Relaxed structures: Li2Mg3As2S

In Li2Mg3As2S, one S atom in 4 was replaced by P, Br or I. All runs used one cell of 32 atoms, in which the atoms and the lattice relaxed.

P substituting for S in Li2Mg3As2S (P4/mmm), 1 in 4, relaxed in PBE (VASP):
{"group": "I4/mmm", "cell": {"a": 7.656, "c": 19.958}, "sites": [["As", "16m", 0.2482, 0.2482, 0.3458], ["Li", "16n", 0, 0.2493, 0.2495], ["Mg", "4e", 0, 0, 0.123], ["Mg", "4e", 0, 0, 0.3768], ["Mg", "8g", 0, 0.5, 0.1235], ["Mg", "8h", 0.2425, 0.2425, 0], ["P", "2a", 0, 0, 0], ["S", "2b", 0, 0, 0.5], ["S", "4c", 0, 0.5, 0]]}

Br substituting for S in Li2Mg3As2S (P4/mmm), 1 in 4, relaxed in PBE (VASP):
{"group": "I4/mmm", "cell": {"a": 7.835, "c": 19.206}, "sites": [["As", "16m", 0.2496, 0.2496, 0.3495], ["Br", "2b", 0, 0, 0.5], ["Li", "16n", 0, 0.2522, 0.2487], ["Mg", "4e", 0, 0, 0.1298], ["Mg", "4e", 0, 0, 0.3632], ["Mg", "8g", 0, 0.5, 0.1272], ["Mg", "8h", 0.235, 0.235, 0], ["S", "2a", 0, 0, 0], ["S", "4c", 0, 0.5, 0]]}

I substituting for S in Li2Mg3As2S (P4/mmm), 1 in 4, relaxed in PBE (VASP):
{"group": "I4/mmm", "cell": {"a": 7.863, "c": 19.363}, "sites": [["As", "16m", 0.2493, 0.2493, 0.151], ["I", "2b", 0, 0, 0.5], ["Li", "16n", 0, 0.2535, 0.2478], ["Mg", "4e", 0, 0, 0.1306], ["Mg", "4e", 0, 0, 0.357], ["Mg", "8g", 0, 0.5, 0.1267], ["Mg", "8h", 0.2317, 0.2317, 0], ["S", "2a", 0, 0, 0], ["S", "4c", 0, 0.5, 0]]}
